Relaxed point defects in Mg2GeO4 (Fd-3m)

Each is one defect in a periodic cell, named by the atoms that it adds and removes. Nearby atoms may have rearranged, and its site needn't be the most stable one. Unless it was free, the lattice is the bulk crystal's, which may come from another functional.

One Mg vacancy (Ge12Mg23O48, charge +2, atomic moments summing to 1.7 μB), loosely relaxed in r2SCAN:
83
Lattice="8.2476 -4.1238 4.1238 8.2476 4.1238 -4.1238 4.1238 8.2476 4.1238" pbc="T T T"
O 7.617 4.129 -2.441
Mg 10.389 4.095 -2.167
O 10.335 2.075 -2.072
O 10.264 6.124 -2.12
Ge 11.322 7.166 -1.069
Ge 7.012 2.991 -1.006
O 8.239 2.11 -0.082
O 10.284 4.101 -0.115
O 8.247 6.13 -0.09
O 10.328 0.027 -0.012
O 4.087 2.027 -0.001
O 12.439 2.028 0.01
Mg 10.326 2.065 -0.029
O 6.117 4.127 0.007
Mg 12.371 4.132 -0.022
O 14.422 4.161 -0.017
Mg 6.2 6.218 0.024
O 12.38 6.165 -0.032
Mg 8.283 8.242 -0.038
O 10.319 8.222 -0.026
O 12.43 10.212 0.006
Mg 10.397 10.267 0.037
Mg 4.071 4.124 0.052
O 14.8 -0.004 0.621
Ge 5.168 1.008 1.017
Ge 9.282 5.123 0.979
Ge 13.47 9.204 1.061
Ge 13.371 1.139 1.227
O 10.327 -2.016 2.046
O 4.148 -0.043 2.049
O 8.261 0.055 1.997
O 6.203 2.06 2.032
Mg 8.267 2.088 2.039
O 10.331 2.081 2.022
Mg 16.457 2.094 1.979
O 8.252 4.113 2.041
O 12.387 4.138 2.022
O 16.514 4.146 2.039
O 6.201 6.145 2.039
O 10.318 6.148 2.023
Mg 12.382 6.186 2.027
O 14.462 6.224 2.049
O 8.261 8.21 2.005
Mg 10.301 8.173 2.034
Mg 10.308 0.029 2.058
O 12.361 0.001 2.125
O 14.432 2.195 2.145
O 4.121 4.125 2.075
Mg 6.188 4.107 2.067
Mg 14.453 4.198 2.059
Mg 4.188 6.233 2.122
O 12.371 8.22 2.059
O 16.613 8.258 2.106
O 10.217 10.178 2.063
Ge 7.19 -0.941 3.019
Ge 7.286 7.14 3.037
Ge 11.355 3.118 3.07
Ge 15.509 7.238 3.095
Mg 10.248 -2.105 4.062
O 8.243 -1.942 4.075
O 10.301 0.005 4.125
Mg 6.208 2.067 4.104
O 8.282 2.083 4.109
O 12.373 2.093 4.148
O 6.255 4.094 4.122
Mg 8.294 4.111 4.12
O 10.34 4.142 4.118
O 14.487 4.158 4.101
O 8.291 6.15 4.126
Mg 10.332 6.181 4.094
O 12.378 6.213 4.077
O 16.577 6.229 4.127
O 6.265 8.21 4.073
O 10.324 8.226 4.102
Mg 12.386 8.254 4.086
Ge 13.46 5.224 5.087
Ge 9.319 1.085 5.17
Mg 10.425 4.141 6.123
O 12.433 4.159 6.115
O 10.37 2.115 6.235
Mg 16.464 6.149 6.172
Mg 8.295 6.161 6.181
O 10.34 6.156 6.185

One Mg vacancy (Ge12Mg23O48, charge +4), loosely relaxed in r2SCAN:
83
Lattice="8.2476 -4.1238 4.1238 8.2476 4.1238 -4.1238 4.1238 8.2476 4.1238" pbc="T T T"
O 8.639 3.576 -3.564
O 8.255 4.006 -2.123
O 10.277 6.149 -2.105
O 10.385 2.111 -2.041
Mg 10.344 4.136 -1.987
Ge 11.336 7.217 -1.064
Ge 7.114 2.954 -0.969
Mg 8.267 -0.002 0.019
O 10.321 0.023 0.004
O 14.317 0.011 0.013
O 4.053 2.028 -0.004
O 8.278 2.067 0.008
Mg 10.349 2.061 0.028
O 12.363 2.112 0.01
Mg 4.11 4.126 0.016
O 6.184 4.113 -0.023
O 10.351 4.089 -0.028
Mg 12.401 4.142 -0.016
O 14.423 4.164 -0.008
O 8.259 6.15 -0.032
O 12.365 6.194 -0.014
O 10.35 8.298 -0.029
O 12.452 10.464 0.227
Ge 5.145 1.01 1.002
Ge 9.344 5.115 0.968
Ge 13.354 1.067 1.06
Ge 13.581 9.185 1.168
O 6.2 -2.029 2.048
O 4.084 -0.01 2.016
O 8.273 0.039 2.046
O 6.187 2.062 2.03
Mg 16.461 2.064 1.977
Mg 6.151 4.077 2.048
O 16.51 4.135 2.024
Mg 14.446 4.15 2.041
O 6.172 6.139 2.027
Mg 12.389 6.189 2.049
O 14.449 6.219 2.042
O 8.294 8.209 1.993
Mg 10.365 8.253 2.016
O 10.269 10.27 2.027
O 10.328 -2.07 2.106
Mg 4.181 -2.044 2.097
Mg 10.316 0.035 2.064
O 12.347 0.007 2.099
Mg 8.255 2.083 2.07
O 10.297 2.104 2.067
O 14.452 2.071 2.054
O 4.127 4.185 2.082
O 8.233 4.242 2.086
O 12.391 4.152 2.054
O 10.262 6.204 2.064
O 12.4 8.249 2.075
O 16.535 8.269 2.094
Mg 8.217 10.292 2.076
Ge 7.665 6.743 2.672
Ge 7.208 -0.972 3.069
Ge 11.358 3.117 3.093
Ge 15.48 7.225 3.109
Mg 16.547 4.125 4.05
O 8.246 -1.987 4.107
Mg 10.239 -1.916 4.114
O 10.328 0.062 4.126
Mg 6.193 2.063 4.102
O 8.254 2.092 4.118
O 12.397 2.074 4.124
Mg 14.425 2.06 4.063
O 6.243 4.132 4.11
O 14.499 4.118 4.09
O 12.419 6.207 4.099
O 16.494 6.175 4.143
Mg 18.512 6.254 4.119
O 10.329 8.256 4.081
Mg 8.328 4.083 4.174
O 10.358 4.146 4.163
O 8.31 6.144 4.159
Mg 10.392 6.188 4.152
Ge 13.473 5.171 5.119
Ge 9.309 1.095 5.165
O 12.44 4.135 6.131
O 10.346 2.12 6.219
Mg 12.377 2.131 6.16
Mg 10.421 4.202 6.266

One Mg vacancy (Ge12Mg23O48, charge +1, atomic moments summing to 2.6 μB), loosely relaxed in r2SCAN:
83
Lattice="8.2476 -4.1238 4.1238 8.2476 4.1238 -4.1238 4.1238 8.2476 4.1238" pbc="T T T"
Mg 10.241 4.073 -2.131
O 10.273 6.15 -2.096
O 10.324 2.046 -2.046
O 8.202 4.088 -1.993
Ge 11.315 7.188 -1.054
Ge 7.158 3.038 -0.967
O 10.316 0.007 0.011
O 14.357 0.029 0.041
O 4.085 2.046 -0.005
O 8.247 2.036 0.027
Mg 10.302 2.062 0.007
O 12.344 2.094 -0.001
Mg 4.09 4.124 0.036
O 6.144 4.113 0.03
O 10.279 4.107 -0.042
Mg 12.333 4.14 -0.02
O 14.391 4.15 -0.009
Mg 6.186 6.184 -0.001
O 8.241 6.165 -0.037
O 12.363 6.177 -0.008
Mg 8.281 8.244 -0.038
O 10.322 8.259 -0.01
O 12.41 10.236 0.029
Mg 10.374 10.358 0.04
Ge 5.141 1.019 1.025
Ge 9.272 5.138 1.021
Ge 13.336 1.084 1.084
Ge 13.451 9.212 1.076
O 4.082 -0.017 2.038
O 8.253 0.026 2.04
Mg 16.451 2.003 2
O 12.374 4.132 2.049
Mg 14.437 4.134 2.047
O 16.496 4.106 2.038
O 6.195 6.159 2.042
Mg 12.37 6.179 2.049
O 8.271 8.237 2.015
Mg 10.314 8.23 2.048
O 10.329 -2.038 2.054
Mg 10.305 0.014 2.074
O 12.348 0.007 2.107
O 6.178 2.053 2.062
Mg 8.25 2.065 2.073
O 10.311 2.069 2.07
O 14.424 2.085 2.08
O 4.123 4.138 2.084
Mg 6.183 4.11 2.075
O 8.246 4.111 2.073
Mg 4.168 6.24 2.122
O 10.309 6.175 2.052
O 14.441 6.191 2.06
O 12.366 8.218 2.083
O 16.537 8.261 2.084
Mg 8.248 10.307 2.061
O 10.29 10.283 2.068
Ge 7.168 -0.968 3.046
Ge 7.282 7.159 3.038
Ge 11.347 3.105 3.102
Ge 15.479 7.226 3.097
Mg 10.244 -2.113 4.082
O 8.209 -1.992 4.094
O 10.297 -0.015 4.132
Mg 6.186 2.06 4.123
O 8.256 2.068 4.13
O 6.228 4.095 4.131
Mg 8.286 4.105 4.142
O 14.475 4.131 4.092
O 8.274 6.151 4.124
Mg 10.317 6.183 4.115
O 12.372 6.208 4.095
O 16.534 6.198 4.127
O 6.262 8.215 4.08
O 10.304 8.238 4.111
Mg 12.372 8.246 4.123
O 12.378 2.079 4.159
O 10.341 4.137 4.165
Ge 13.461 5.207 5.089
Ge 9.304 1.056 5.176
O 12.418 4.156 6.115
O 10.346 2.094 6.219
Mg 8.248 6.184 6.185
O 10.295 6.198 6.168
Mg 10.379 4.172 6.252

One Mg vacancy (Ge12Mg23O48, charge +3, atomic moments summing to 0.9 μB), loosely relaxed in r2SCAN:
83
Lattice="8.2476 -4.1238 4.1238 8.2476 4.1238 -4.1238 4.1238 8.2476 4.1238" pbc="T T T"
O 8.166 3.888 -2.217
Mg 10.338 4.123 -2.144
O 10.278 6.152 -2.119
O 10.333 2.085 -2.043
Ge 11.312 7.183 -1.065
Ge 7.022 2.946 -0.946
O 10.251 4.118 -0.085
O 8.223 6.131 -0.095
O 10.287 0.036 0.005
O 8.203 2.045 -0.003
O 4.089 2.054 -0.019
Mg 10.242 2.091 -0.021
O 12.311 2.116 0.001
O 6.117 4.127 -0.009
Mg 12.323 4.186 -0.048
O 14.377 4.16 0.01
Mg 6.209 6.207 0.025
O 12.36 6.192 -0.009
O 10.288 8.205 -0.014
Mg 10.277 10.163 -0.042
Mg 4.04 4.09 0.075
O 12.345 10.363 0.117
O 12.002 11.818 0.54
Ge 5.133 1.025 1.023
Ge 9.251 5.138 0.997
Ge 13.485 9.198 1.16
Ge 12.942 1.486 1.487
O 10.303 -2.037 2.036
O 4.107 -0.021 2.045
O 8.207 0.03 2.047
O 6.157 2.083 2.047
O 10.346 2.063 2.037
Mg 16.492 2.114 1.972
O 12.377 4.06 2.023
O 10.302 6.149 2.042
O 6.166 6.162 2.049
Mg 12.356 6.181 2.043
O 8.254 8.219 1.997
Mg 10.274 8.191 2.038
O 10.233 10.277 1.988
Mg 4.145 -2.061 2.063
O 6.167 -2.081 2.082
Mg 10.228 -0.017 2.079
O 12.311 -0.004 2.112
Mg 8.219 2.063 2.072
O 14.451 2.091 2.089
Mg 6.164 4.123 2.068
O 8.227 4.108 2.053
O 4.099 4.188 2.107
Mg 14.461 4.206 2.057
O 16.493 4.155 2.063
O 14.425 6.242 2.058
O 12.33 8.248 2.08
O 16.565 8.273 2.118
Ge 7.268 7.164 3.041
Ge 7.168 -0.992 3.097
Ge 11.272 3.161 3.116
Ge 15.474 7.249 3.116
O 12.371 2.058 4.031
Mg 10.205 -2.114 4.054
O 8.187 -2.026 4.109
O 10.276 0.005 4.133
Mg 6.173 2.067 4.113
O 8.248 2.101 4.122
O 6.177 4.139 4.129
Mg 8.238 4.134 4.132
O 14.447 4.133 4.091
Mg 16.486 4.1 4.098
O 10.273 4.175 4.134
O 8.259 6.158 4.129
Mg 10.29 6.216 4.115
O 12.343 6.189 4.08
O 16.539 6.221 4.128
O 6.289 8.236 4.081
Mg 12.347 8.222 4.141
O 10.291 8.258 4.091
Ge 13.42 5.193 5.101
Ge 9.278 1.072 5.163
O 12.384 4.128 6.101
Mg 10.377 4.169 6.107
O 10.349 2.129 6.211
Mg 12.403 2.13 6.174
Mg 16.441 6.152 6.17
